Relaxed surfaces of Al7Ti3 (C2/m)

Miller indices refer to the conventional cell with roughly a = 9.7 Å, b = 5.6 Å, c = 11.7 Å, beta = 98.9°. A slab's termination, or an adsorbate's site, needn't be the most stable one. Unless it was free, the lattice is the bulk crystal's, which may come from another functional.

A (11-1) slab (42 Al and 18 Ti atoms), relaxed in r2SCAN:
60
Lattice="5.6145 0 0 1.2596 12.16 0 0 0 26.234" pbc="T T F"
Al 5.637 1.58 7.208
Al 1.402 3.998 7.249
Al 4.192 4.004 7.21
Al 4.176 8.916 7.224
Al 2.716 11.336 7.215
Al 5.522 11.363 7.215
Al 2.701 6.454 7.304
Ti 5.568 6.371 7.472
Ti 1.317 8.956 7.517
Ti 2.832 1.595 7.552
Al 4.265 2.404 9.647
Ti 4.154 7.397 9.622
Al 5.512 9.755 9.644
Al 4.103 12.118 9.637
Al 1.406 2.411 9.66
Al 5.585 4.848 9.662
Al 1.358 7.239 9.688
Al 2.716 9.706 9.691
Ti 1.299 12.136 9.73
Ti 2.808 4.777 9.75
Al 4.233 5.625 11.942
Al 1.34 10.454 11.945
Ti 4.125 10.533 11.929
Al 4.262 0.749 11.973
Al 1.445 0.765 11.961
Al 2.839 3.175 11.979
Ti 5.642 3.188 11.96
Al 1.401 5.584 11.986
Ti 2.783 7.908 12.029
Al 5.575 8.049 11.966
Ti 1.362 8.969 14.205
Al 2.744 11.292 14.248
Ti 2.859 1.529 14.274
Al 5.661 1.542 14.255
Al 1.441 3.952 14.273
Al 4.238 3.967 14.261
Ti 5.635 6.343 14.305
Al 2.805 6.423 14.289
Al 4.185 8.827 14.268
Al 5.527 11.252 14.292
Ti 2.846 4.741 16.504
Al 1.429 7.17 16.543
Al 2.787 9.637 16.546
Ti 1.337 12.099 16.484
Al 1.479 2.306 16.574
Al 4.235 2.313 16.587
Al 5.656 4.759 16.597
Al 4.248 7.122 16.59
Ti 5.605 9.48 16.612
Al 4.175 12.029 16.572
Ti 5.669 3.122 18.682
Ti 2.828 7.921 18.717
Ti 4.192 10.505 18.762
Al 1.444 10.423 18.93
Al 1.483 0.719 18.985
Al 4.308 0.712 19.024
Al 2.863 3.136 19.026
Al 1.429 5.541 19.019
Al 4.237 5.513 19.019
Al 5.584 7.961 19.01

A (401) slab (70 Al and 30 Ti atoms), relaxed in r2SCAN:
100
Lattice="5.5883 0 0 -2.7942 24.5249 0 0 0 23.9288" pbc="T T F"
Al 1.374 2.381 7.222
Al 4.214 2.381 7.222
Al 1.405 12.235 7.226
Al 4.183 12.235 7.226
Al 2.794 14.719 7.219
Al 2.794 19.598 7.188
Al -1.388 22.033 7.218
Al 1.388 22.033 7.218
Al 0 24.471 7.217
Al 1.406 7.349 7.29
Al 4.182 7.349 7.29
Al 0 9.795 7.282
Ti 0 4.954 7.39
Al -1.375 17.133 7.385
Al 1.375 17.133 7.385
Ti 2.794 4.753 7.467
Ti 0 14.61 7.522
Ti 2.794 24.434 7.544
Ti 2.794 9.838 7.594
Ti 0 19.624 7.559
Al 1.419 0.782 9.629
Al 4.17 0.782 9.629
Al 2.794 3.183 9.627
Al 1.395 5.735 9.649
Al 4.194 5.735 9.649
Al -1.442 15.533 9.638
Al 1.442 15.533 9.638
Ti 2.794 18.1 9.633
Ti 0 3.201 9.668
Al 2.794 8.177 9.671
Al 1.381 10.659 9.687
Al 4.208 10.659 9.687
Al 0 13.05 9.667
Ti 2.794 13.081 9.725
Ti 0 17.842 9.738
Al -1.384 20.43 9.682
Al 1.384 20.43 9.682
Al 2.794 22.834 9.663
Ti 0 22.878 9.738
Ti 0 8.239 9.768
Al 0 1.645 11.929
Ti 2.794 1.63 11.941
Al 1.428 4.102 11.907
Al 4.16 4.102 11.907
Ti 2.794 6.692 11.939
Ti 0 6.414 11.99
Al 1.366 9.004 12.021
Al 4.223 9.004 12.021
Ti 0 11.476 11.988
Al 2.794 11.461 12
Al -1.398 13.899 11.964
Al 1.398 13.899 11.964
Al 0 16.331 11.965
Ti 2.794 16.3 11.954
Al -1.41 18.816 11.964
Al 1.41 18.816 11.964
Al 0 21.3 11.964
Ti 2.794 21.331 11.975
Al -1.398 23.732 11.965
Al 1.398 23.732 11.965
Ti 0 0.025 14.203
Al 1.414 2.447 14.241
Al 4.175 2.447 14.241
Ti 2.794 4.867 14.16
Ti 0 14.754 14.191
Al -1.384 17.201 14.246
Al 1.384 17.201 14.246
Ti 0 19.789 14.191
Al 2.794 0.056 14.262
Al 0 4.929 14.258
Al 1.399 7.371 14.28
Al 4.189 7.371 14.28
Al 0 9.923 14.302
Ti 2.794 9.905 14.261
Al -1.375 12.324 14.3
Al 1.375 12.324 14.3
Al 2.794 14.797 14.265
Ti 2.794 19.531 14.296
Al -1.442 22.098 14.29
Al 1.442 22.098 14.29
Ti 0 3.268 16.334
Ti 2.794 13.197 16.385
Ti 0 18.007 16.369
Ti 0 23.021 16.407
Ti 2.794 8.152 16.538
Ti 0 8.353 16.462
Al -1.375 20.498 16.544
Al 1.375 20.498 16.544
Al 2.794 3.311 16.647
Al 1.388 5.757 16.639
Al 4.2 5.757 16.639
Al 1.389 0.871 16.702
Al 4.199 0.871 16.702
Al 1.42 10.725 16.707
Al 4.169 10.725 16.707
Al 0 13.16 16.712
Al -1.388 15.598 16.711
Al 1.388 15.598 16.711
Al 2.794 18.033 16.74
Al 2.794 22.912 16.71

A (100) slab (42 Al and 18 Ti atoms), relaxed in r2SCAN with the first 24 atoms held:
60
Lattice="5.5883 0 0 0 11.6448 0 0 0 28.6401" pbc="T T F"
Al 0 4.137 11.669
Ti 2.794 4.103 11.663
Al 1.393 6.581 12.16
Al 4.195 6.581 12.16
Al 0 9.025 12.651
Ti 2.794 9.06 12.658
Al 1.4 11.409 13.131
Al 4.188 11.409 13.131
Ti 0 2.151 13.591
Al 2.794 2.15 13.596
Al 1.365 4.576 14.065
Al 4.223 4.576 14.065
Ti 0 7.116 14.549
Ti 2.794 6.805 14.582
Al 1.429 9.345 15.066
Al 4.159 9.345 15.066
Al 0 0.126 15.535
Ti 2.794 0.126 15.54
Al 1.394 2.512 16
Al 4.194 2.512 16
Ti 0 4.862 16.474
Al 2.794 4.896 16.48
Al 1.401 7.34 16.971
Al 4.187 7.34 16.971
Al 1.38 6.122 7.395
Al 4.209 6.122 7.395
Al 2.794 8.437 7.674
Ti 0 8.345 8.026
Al 1.385 10.74 8.176
Al 4.203 10.74 8.176
Al 0 1.457 8.621
Ti 2.794 1.35 8.964
Al 1.427 3.788 9.121
Al 4.162 3.788 9.121
Ti 2.794 6.323 9.72
Ti 0 6.053 9.798
Al 1.387 8.621 10.264
Al 4.201 8.621 10.264
Al 2.794 10.991 10.702
Ti 0 11.018 10.794
Al 1.372 1.765 11.178
Al 4.216 1.765 11.178
Ti 0 9.797 17.449
Al 2.794 9.79 17.506
Al 1.418 0.501 17.958
Al 4.17 0.501 17.958
Ti 2.794 2.903 18.339
Al 0 2.937 18.43
Al 1.406 5.322 18.865
Al 4.182 5.322 18.865
Ti 2.794 7.838 19.326
Ti 0 7.621 19.452
Al 1.373 10.119 20.022
Al 4.216 10.119 20.022
Ti 0 0.926 20.169
Al 2.794 0.822 20.491
Al 1.41 3.19 20.94
Al 4.179 3.19 20.94
Ti 2.794 5.542 21.09
Al 0 5.517 21.307
